Relaxed surfaces of BaAlSi (P63/mmc)

Miller indices refer to the conventional cell with roughly a = 4.3 Å, c = 10.4 Å. A slab's termination, or an adsorbate's site, needn't be the most stable one. Unless it was free, the lattice is the bulk crystal's, which may come from another functional.

A (10-12) slab with Ba8Si2 beyond the crystal's formula (12 Al, 20 Ba and 14 Si atoms), relaxed in r2SCAN:
46
Lattice="8.6018 0 0 0 12.8079 0 0 0 27.9195" pbc="T T F"
Ba 0.021 0.949 7.865
Ba 4.28 0.949 7.865
Ba 6.451 6.456 8.128
Ba 2.15 8.109 8.079
Si 6.451 3.181 8.608
Al 2.15 1.445 10.415
Al 6.451 1.449 10.397
Si 4.325 7.849 10.398
Si 8.578 7.849 10.398
Ba 6.451 10.672 10.79
Ba 0.02 4.313 10.92
Ba 4.281 4.313 10.92
Ba 2.15 10.774 10.982
Al 2.15 7.12 11.442
Si 4.305 0.725 11.469
Si 8.598 0.725 11.469
Al 6.451 7.136 11.515
Al 4.322 12.031 13.428
Al 8.581 12.031 13.428
Si 2.15 5.674 13.488
Si 6.451 5.651 13.487
Ba 2.15 2.071 13.96
Ba 6.451 2.071 13.96
Ba 4.321 8.475 13.96
Ba 8.582 8.475 13.96
Si 2.15 11.276 14.432
Si 6.451 11.3 14.433
Al 4.322 4.919 14.491
Al 8.581 4.919 14.491
Al 6.451 9.814 16.405
Si 4.305 3.418 16.45
Si 8.598 3.418 16.45
Al 2.15 9.831 16.477
Ba 2.15 6.176 16.938
Ba 0.02 12.637 16.999
Ba 4.281 12.637 16.999
Ba 6.451 6.279 17.13
Al 2.15 2.698 17.504
Al 6.451 2.693 17.522
Si 4.325 9.102 17.522
Si 8.578 9.102 17.522
Si 6.451 0.961 19.311
Ba 2.15 8.842 19.84
Ba 6.451 10.494 19.791
Ba 0.021 3.193 20.054
Ba 4.28 3.193 20.054

A (10-12) slab with Ba6Si2 beyond the crystal's formula (14 Al, 20 Ba and 16 Si atoms), relaxed in r2SCAN:
50
Lattice="8.6018 0 0 0 12.8079 0 0 0 28.9295" pbc="T T F"
Al 2.15 1.979 8.193
Ba 6.451 11.913 8.153
Ba 2.15 11.355 8.312
Ba 0.018 4.509 8.615
Ba 4.283 4.509 8.615
Si 0.069 1.123 9.133
Si 4.232 1.123 9.133
Al 0.016 12.082 10.839
Al 4.285 12.082 10.839
Si 6.451 5.628 10.969
Si 2.15 5.658 10.97
Ba 4.314 8.475 11.274
Ba 8.588 8.475 11.274
Ba 6.451 2.121 11.459
Ba 2.15 2.124 11.637
Si 2.15 11.329 11.893
Si 6.451 11.403 11.862
Al 0.003 4.937 12.065
Al 4.298 4.937 12.065
Al 6.451 9.863 13.789
Al 2.15 9.86 13.855
Si 0.003 3.518 14.123
Si 4.298 3.518 14.123
Ba 2.15 6.299 14.474
Ba 6.451 6.319 14.455
Ba 0 12.713 14.465
Ba 4.301 12.713 14.465
Si 4.304 9.1 14.807
Si 8.599 9.1 14.807
Al 2.15 2.755 15.141
Al 6.451 2.757 15.074
Al 4.304 7.681 16.865
Al 8.599 7.681 16.865
Si 6.451 1.289 17.037
Si 2.15 1.215 17.067
Ba 6.451 10.494 17.293
Ba 2.15 10.496 17.47
Ba 0.014 4.142 17.655
Ba 4.287 4.142 17.655
Si 2.15 6.989 17.96
Si 6.451 6.96 17.959
Al 4.317 0.536 18.09
Al 8.586 0.536 18.09
Si 4.37 11.494 19.797
Si 8.533 11.494 19.797
Ba 4.319 8.108 20.314
Ba 8.584 8.108 20.314
Ba 6.451 1.263 20.617
Al 6.451 10.639 20.736
Ba 2.15 0.704 20.777

A (10-12) slab with Ba4 beyond the crystal's formula (8 Al, 12 Ba and 8 Si atoms), relaxed in r2SCAN:
28
Lattice="4.3009 0 0 0 12.8079 0 0 0 30.9494" pbc="T T F"
Ba 0 5.944 8.08
Ba 2.15 10.915 8.056
Si 2.15 5.718 10.447
Al 0 12.086 10.384
Ba 2.15 2.162 10.811
Ba 0 8.617 11.037
Al 0 4.956 11.455
Si 2.15 11.355 11.501
Si 0 3.437 13.396
Al 2.15 9.873 13.486
Ba 0 12.736 13.91
Ba 2.15 6.316 13.986
Al 2.15 2.759 14.437
Si 0 9.153 14.508
Si 2.15 1.298 16.441
Al 0 7.692 16.512
Ba 0 4.135 16.963
Ba 2.15 10.523 17.039
Al 0 0.578 17.463
Si 2.15 7.014 17.553
Si 0 11.904 19.448
Al 2.15 5.495 19.494
Ba 2.15 1.834 19.912
Ba 0 8.29 20.139
Si 0 4.734 20.503
Al 2.15 11.173 20.565
Ba 2.15 4.507 22.869
Ba 0 12.344 22.893

A (10-12) slab with Ba2 beyond the crystal's formula (8 Al, 10 Ba and 8 Si atoms), relaxed in r2SCAN:
26
Lattice="4.3009 0 0 0 12.8079 0 0 0 28.9295" pbc="T T F"
Si 2.15 6.163 8.204
Ba 2.15 2.73 8.279
Ba 0 8.677 8.432
Al 0 5.253 8.999
Si 0 3.498 10.818
Al 2.15 9.914 10.98
Ba 0 12.736 11.292
Ba 2.15 6.385 11.587
Al 2.15 2.813 11.879
Si 0 9.153 12.047
Si 2.15 1.246 13.786
Al 0 7.721 14.09
Ba 0 4.142 14.465
Ba 2.15 10.546 14.465
Al 0 0.563 14.839
Si 2.15 7.039 15.144
Si 0 11.94 16.882
Al 2.15 5.472 17.051
Ba 2.15 1.9 17.343
Ba 0 8.357 17.638
Al 2.15 11.179 17.95
Si 0 4.787 18.112
Al 0 3.032 19.93
Ba 0 12.415 20.498
Si 2.15 2.122 20.725
Ba 2.15 5.555 20.651

A (10-12) slab with Ba2 beyond the crystal's formula (14 Al, 16 Ba and 14 Si atoms), relaxed in r2SCAN:
44
Lattice="4.3009 0 0 0 25.6158 0 0 0 25.8996" pbc="T T F"
Si 2.15 18.78 8.146
Ba 2.15 2.755 8.245
Si 2.15 6.155 8.208
Al 0 12.377 8.158
Ba 2.15 15.116 8.219
Ba 0 8.734 8.331
Ba 0 21.293 8.311
Al 0 5.27 9.01
Al 0 17.895 8.996
Si 2.15 11.44 9.106
Si 0 3.458 10.759
Al 2.15 22.638 10.818
Si 0 16.238 10.853
Al 2.15 9.919 11.078
Ba 0 25.501 11.263
Ba 2.15 19.125 11.541
Ba 2.15 6.378 11.604
Ba 0 12.755 11.569
Al 2.15 2.718 11.788
Al 2.15 15.549 11.904
Si 0 21.931 11.935
Si 0 9.219 12.125
Si 2.15 1.233 13.775
Si 2.15 14.136 13.964
Al 0 20.518 13.996
Al 0 7.733 14.112
Ba 0 4.073 14.295
Ba 2.15 23.312 14.331
Ba 0 16.942 14.359
Ba 2.15 10.566 14.636
Al 0 0.532 14.822
Si 2.15 19.829 15.046
Si 2.15 6.993 15.141
Al 0 13.429 15.082
Si 0 24.627 16.794
Al 2.15 5.181 16.89
Al 2.15 18.172 16.903
Ba 2.15 1.717 17.568
Ba 2.15 14.774 17.589
Si 0 4.296 17.691
Ba 0 7.696 17.655
Ba 0 20.951 17.68
Al 2.15 23.69 17.742
Si 0 17.287 17.754

A (10-12) slab (10 Al, 10 Ba and 10 Si atoms), relaxed in r2SCAN:
30
Lattice="4.3009 0 0 0 12.8079 0 0 0 28.9295" pbc="T T F"
Al 0 12.352 8.048
Ba 2.15 2.339 8.198
Si 2.15 5.987 8.154
Ba 0 8.594 8.21
Al 0 5.114 8.996
Si 2.15 11.379 8.951
Si 0 3.448 10.881
Al 2.15 9.858 10.919
Ba 0 12.729 11.425
Ba 2.15 6.33 11.526
Al 2.15 2.76 11.919
Si 0 9.136 11.945
Si 2.15 1.271 13.907
Al 0 7.716 13.987
Ba 0 4.142 14.465
Ba 2.15 10.546 14.465
Al 0 0.569 14.943
Si 2.15 7.014 15.023
Al 2.15 5.525 17.01
Si 0 11.957 16.985
Ba 2.15 1.955 17.404
Ba 0 8.363 17.504
Si 0 4.836 18.049
Al 2.15 11.235 18.011
Al 0 3.171 19.933
Si 2.15 9.714 19.978
Ba 2.15 5.946 20.731
Ba 0 12.499 20.719
Si 2.15 2.298 20.776
Al 0 8.741 20.881

A (10-12) slab with Ba2Si4 beyond the crystal's formula (14 Al, 16 Ba and 18 Si atoms), relaxed in r2SCAN:
48
Lattice="8.6018 0 0 0 12.8079 0 0 0 25.8996" pbc="T T F"
Al 2.148 1.694 8.011
Si 6.448 1.626 8.131
Ba 4.354 4.367 8.244
Ba 8.551 4.365 8.226
Si 8.6 8.138 8.155
Si 4.305 8.152 8.157
Ba 2.145 10.709 8.186
Ba 6.451 10.798 8.169
Si 4.35 0.778 9.009
Si 8.55 0.778 9.008
Al 2.154 7.24 8.975
Al 6.45 7.248 8.972
Si 2.156 5.57 10.844
Si 6.446 5.589 10.857
Al 4.316 12.015 10.905
Al 8.584 12.008 10.903
Ba 2.145 2.077 11.501
Ba 6.454 2.076 11.473
Ba 4.307 8.482 11.539
Ba 8.595 8.493 11.529
Al 0 4.903 11.885
Al 4.301 4.887 11.914
Si 2.15 11.305 11.913
Si 6.451 11.284 11.964
Si 0.001 3.5 13.935
Si 4.301 3.479 13.987
Al 2.151 9.897 13.985
Al 6.451 9.881 14.014
Ba 2.144 6.302 14.361
Ba 6.458 6.291 14.37
Ba 4.307 12.707 14.398
Ba 8.599 12.707 14.426
Al 2.135 2.769 14.994
Al 6.469 2.776 14.996
Si 0.005 9.195 15.042
Si 4.295 9.214 15.055
Si 2.102 1.198 16.891
Si 6.504 1.198 16.892
Al 0.002 7.536 16.928
Al 4.298 7.544 16.924
Ba 0 3.986 17.73
Ba 4.307 4.075 17.713
Si 2.146 6.632 17.742
Si 6.454 6.646 17.745
Ba 2.097 10.417 17.656
Ba 6.502 10.419 17.674
Si 0.003 0.35 17.769
Al 4.304 0.282 17.889

A (10-12) slab with Ba2Si4 beyond the crystal's formula (8 Al, 10 Ba and 12 Si atoms), relaxed in r2SCAN:
30
Lattice="4.3009 0 0 0 12.8079 0 0 0 28.9295" pbc="T T F"
Si 2.15 5.957 8.117
Si 0 12.232 8.1
Ba 0 8.617 8.157
Ba 2.15 2.103 8.282
Al 0 5.063 8.946
Si 2.15 11.438 9.048
Si 0 3.438 10.879
Al 2.15 9.862 10.918
Ba 2.15 6.32 11.482
Ba 0 12.726 11.453
Al 2.15 2.737 11.917
Si 0 9.134 11.928
Si 2.15 1.306 13.957
Al 0 7.711 13.963
Ba 0 4.142 14.465
Ba 2.15 10.546 14.465
Al 0 0.574 14.966
Si 2.15 6.979 14.973
Al 2.15 5.548 17.013
Si 0 11.959 17.001
Ba 2.15 1.965 17.447
Ba 0 8.367 17.477
Al 2.15 11.231 18.011
Si 0 4.847 18.05
Si 2.15 9.655 19.882
Al 0 3.222 19.983
Ba 2.15 6.182 20.648
Si 2.15 2.328 20.812
Si 0 8.861 20.829
Ba 0 12.475 20.773

A (10-12) slab with Ba6 beyond the crystal's formula (14 Al, 20 Ba and 14 Si atoms), relaxed in r2SCAN:
48
Lattice="4.3009 0 0 0 25.6158 0 0 0 28.9295" pbc="T T F"
Si 2.15 6.094 8.193
Ba 2.15 2.642 8.3
Ba 0 8.601 8.413
Ba 2.15 16.676 8.543
Ba 0 21.767 8.571
Al 0 5.196 9.004
Si 0 3.482 10.846
Al 2.15 9.939 10.933
Si 0 16.37 10.897
Al 2.15 22.672 10.96
Ba 0 12.797 11.265
Ba 0 25.554 11.347
Ba 2.15 6.387 11.572
Ba 2.15 19.252 11.571
Al 2.15 2.797 11.897
Al 2.15 15.61 11.913
Si 0 9.167 12.006
Si 0 21.98 12.069
Si 2.15 1.242 13.816
Si 2.15 14.072 13.833
Al 0 20.5 14.047
Al 0 7.728 14.051
Ba 2.15 10.556 14.441
Ba 0 4.142 14.465
Ba 0 16.95 14.465
Ba 2.15 23.344 14.489
Al 0 0.557 14.878
Al 0 13.401 14.883
Si 2.15 7.043 15.113
Si 2.15 19.829 15.096
Si 0 11.92 16.861
Si 0 24.734 16.923
Al 2.15 5.488 17.033
Al 2.15 18.291 17.017
Ba 2.15 1.898 17.358
Ba 2.15 14.648 17.359
Ba 0 8.347 17.583
Ba 0 21.104 17.665
Al 2.15 11.229 17.97
Si 0 17.531 18.032
Al 2.15 23.962 17.996
Si 0 4.802 18.083
Al 0 3.088 19.925
Ba 0 12.133 20.359
Ba 2.15 17.225 20.387
Ba 0 25.3 20.516
Ba 2.15 5.643 20.63
Si 2.15 2.191 20.737

A (10-12) slab with Ba2 beyond the crystal's formula (16 Al, 18 Ba and 16 Si atoms), relaxed in r2SCAN:
50
Lattice="4.3009 0 0 0 25.6158 0 0 0 28.9295" pbc="T T F"
Al 2.15 1.938 7.987
Ba 0 4.675 8.196
Si 0 8.285 8.216
Ba 2.15 24.037 8.239
Ba 2.15 10.784 8.456
Si 0 0.922 8.896
Al 2.15 7.391 9.055
Al 0 24.727 10.706
Si 2.15 5.69 10.881
Al 0 12.161 10.999
Si 2.15 18.608 11.153
Ba 0 21.216 11.278
Ba 2.15 2.104 11.376
Ba 2.15 15.001 11.388
Ba 0 8.593 11.599
Al 0 4.975 11.89
Si 2.15 24.192 11.864
Al 0 17.748 12.016
Si 2.15 11.379 12.071
Si 0 3.466 13.845
Al 2.15 22.664 13.821
Si 0 16.213 14.025
Al 2.15 9.903 14.07
Ba 0 25.509 14.36
Ba 2.15 6.309 14.465
Ba 2.15 19.117 14.465
Ba 0 12.724 14.57
Al 2.15 2.715 14.859
Si 0 22.02 14.905
Si 0 9.152 15.085
Al 2.15 15.569 15.108
Si 2.15 1.239 16.858
Al 0 20.486 16.913
Al 0 7.643 17.04
Si 2.15 14.041 17.066
Ba 0 4.025 17.33
Ba 2.15 23.232 17.542
Ba 2.15 10.513 17.554
Ba 0 17.017 17.652
Si 2.15 19.626 17.777
Al 0 0.456 17.93
Si 2.15 6.928 18.049
Al 0 13.506 18.223
Al 2.15 5.227 19.875
Si 0 11.696 20.033
Ba 2.15 1.834 20.474
Si 0 4.332 20.713
Ba 0 7.942 20.733
Ba 2.15 14.196 20.69
Al 2.15 10.679 20.942

A (10-12) slab with Ba4Si2 beyond the crystal's formula (8 Al, 12 Ba and 10 Si atoms), relaxed in r2SCAN:
30
Lattice="4.3009 0 0 0 12.8079 0 0 0 30.9494" pbc="T T F"
Ba 2.15 11.827 7.681
Ba 0 4.349 8.166
Si 0 1.116 8.663
Si 2.15 5.616 10.388
Al 0 12.134 10.375
Ba 0 8.478 10.768
Ba 2.15 2.125 11.052
Si 2.15 11.332 11.359
Al 0 4.946 11.53
Al 2.15 9.885 13.375
Si 0 3.493 13.558
Ba 2.15 6.309 13.93
Ba 0 12.699 13.996
Si 0 9.112 14.34
Al 2.15 2.724 14.549
Al 0 7.727 16.4
Si 2.15 1.339 16.61
Ba 0 4.143 17.02
Ba 2.15 10.56 16.954
Si 2.15 6.958 17.391
Al 0 0.566 17.575
Al 2.15 5.505 19.42
Si 0 11.927 19.59
Ba 0 8.326 19.897
Ba 2.15 1.974 20.182
Si 0 4.835 20.561
Al 2.15 11.125 20.574
Si 2.15 9.336 22.286
Ba 2.15 6.102 22.784
Ba 0 11.432 23.268
